Relaxed crystal structures

VBi3 (Pnma), relaxed in r2SCAN+rVV10:
{"group": "Pnma", "cell": {"a": 8.73, "b": 4.351, "c": 12.373}, "sites": [["V", "4c", 0.085, 0.25, 0.0112], ["Bi", "4c", 0.2706, 0.25, 0.4039], ["Bi", "4c", 0.3466, 0.25, 0.1494], ["Bi", "4c", 0.4141, 0.25, 0.6836]]}

VBi3 (Cmce), relaxed in r2SCAN+rVV10:
{"group": "Cmce", "cell": {"a": 18.219, "b": 6.84, "c": 6.819}, "sites": [["V", "8d", 0.0794, 0, 0], ["Bi", "8f", 0, 0.1603, 0.3393], ["Bi", "16g", 0.1669, 0.3402, 0.1734]]}

FeBi3 (Pnma), relaxed in r2SCAN+rVV10:
{"group": "Pnma", "cell": {"a": 9.06, "b": 4.08, "c": 11.778}, "sites": [["Fe", "4c", 0.0731, 0.25, 0.0157], ["Bi", "4c", 0.2852, 0.25, 0.3956], ["Bi", "4c", 0.3521, 0.25, 0.1109], ["Bi", "4c", 0.4163, 0.25, 0.6842]]}

CoBi3 (P2/c), relaxed in r2SCAN+rVV10:
{"group": "P2/c", "cell": {"a": 22.746, "b": 4.186, "c": 6.943, "beta": 90.95}, "sites": [["Co", "2e", 0, 0.2482, 0.25], ["Co", "4g", 0.0292, 0.2547, 0.9158], ["Bi", "2f", 0.5, 0.1584, 0.25], ["Bi", "4g", 0.0885, 0.2411, 0.5793], ["Bi", "4g", 0.2127, 0.3212, 0.2451], ["Bi", "4g", 0.2967, 0.1832, 0.9107], ["Bi", "4g", 0.4065, 0.3567, 0.581]]}

CoBi3 (P2/c), no spin, relaxed in r2SCAN+rVV10:
{"group": "P2/c", "cell": {"a": 24.602, "b": 4.183, "c": 6.44, "beta": 90.01}, "sites": [["Co", "2e", 0, 0.2019, 0.25], ["Co", "4g", 0.0269, 0.3016, 0.904], ["Bi", "2f", 0.5, -0.0598, 0.25], ["Bi", "4g", 0.0804, 0.1991, 0.5518], ["Bi", "4g", 0.202, 0.4351, 0.2441], ["Bi", "4g", 0.294, 0.0645, 0.7368], ["Bi", "4g", 0.4018, 0.5538, 0.7495]]}

CoBi3 (P-3), relaxed in r2SCAN+rVV10:
{"group": "P-3", "cell": {"a": 4.382, "c": 42.157}, "sites": [["Co", "6g", 0.3271, -0.0087, 0.0228], ["Bi", "2d", "1/3", "2/3", 0.9255], ["Bi", "2c", 0, 0, 0.1311], ["Bi", "2d", "1/3", "2/3", 0.172], ["Bi", "2d", "1/3", "2/3", 0.7693], ["Bi", "2c", 0, 0, 0.2708], ["Bi", "2d", "1/3", "2/3", 0.3305], ["Bi", "2d", "1/3", "2/3", 0.6296], ["Bi", "2c", 0, 0, 0.4302], ["Bi", "2d", "1/3", "2/3", 0.47]]}

CoBi3 (P-3m1), relaxed in r2SCAN+rVV10:
{"group": "P-3m1", "cell": {"a": 4.253, "c": 44.584}, "sites": [["Co", "2d", "1/3", "2/3", 0.0102], ["Co", "2c", 0, 0, 0.0269], ["Co", "2d", "1/3", "2/3", 0.9597], ["Bi", "2d", "1/3", "2/3", 0.0707], ["Bi", "2c", 0, 0, 0.1313], ["Bi", "2d", "1/3", "2/3", 0.8295], ["Bi", "2d", "1/3", "2/3", 0.231], ["Bi", "2c", 0, 0, 0.2699], ["Bi", "2d", "1/3", "2/3", 0.6692], ["Bi", "2d", "1/3", "2/3", 0.3697], ["Bi", "2c", 0, 0, 0.4306], ["Bi", "2d", "1/3", "2/3", 0.5305]]}

CoBi3 (R32), relaxed in r2SCAN+rVV10:
{"group": "R32", "cell": {"a": 4.347, "c": 147.422}, "sites": [["Co", "9d", 0.3184, 0, 0], ["Co", "6c", 0, 0, 0.346], ["Co", "6c", 0, 0, 0.3207], ["Bi", "6c", 0, 0, 0.0212], ["Bi", "6c", 0, 0, 0.373], ["Bi", "6c", 0, 0, 0.282], ["Bi", "6c", 0, 0, 0.0688], ["Bi", "6c", 0, 0, 0.4137], ["Bi", "6c", 0, 0, 0.2357], ["Bi", "6c", 0, 0, 0.1094], ["Bi", "6c", 0, 0, 0.4592], ["Bi", "6c", 0, 0, 0.1952], ["Bi", "6c", 0, 0, 0.1532], ["Bi", "3b", 0, 0, 0.5]]}
